Relaxed surfaces of CAs6Tm8 (Fm-3m)

Miller indices refer to the conventional cell with roughly a = 11.2 Å. A slab's termination, or an adsorbate's site, needn't be the most stable one. Unless it was free, the lattice is the bulk crystal's, which may come from another functional.

A (100) slab (12 As, 2 C and 16 Tm atoms), relaxed in r2SCAN with the first 15 atoms held:
30
Lattice="7.9659 0 0 0 7.9659 0 0 0 24.054" pbc="T T F"
As 3.983 0 10.771
Tm 2.207 2.207 10.771
Tm 5.759 2.207 10.771
As 0 3.983 10.771
C 3.983 3.983 10.771
Tm 2.207 5.759 10.771
Tm 5.759 5.759 10.771
Tm 3.983 3.983 13.283
Tm 3.983 0 13.588
As 1.991 1.991 13.588
As 5.974 1.991 13.588
Tm 0 3.983 13.588
As 1.991 5.974 13.588
As 5.974 5.974 13.588
Tm 0 0 13.892
As 1.984 1.984 7.914
As 5.982 1.984 7.914
As 1.984 5.982 7.914
As 5.982 5.982 7.914
Tm 3.983 0 8.047
Tm 0 3.983 8.047
Tm 0 0 8.184
Tm 3.983 3.983 8.275
C 0 0 16.203
Tm 1.708 1.708 16.311
Tm 6.258 1.708 16.311
Tm 1.708 6.258 16.311
Tm 6.258 6.258 16.311
As 3.983 0 16.701
As 0 3.983 16.701
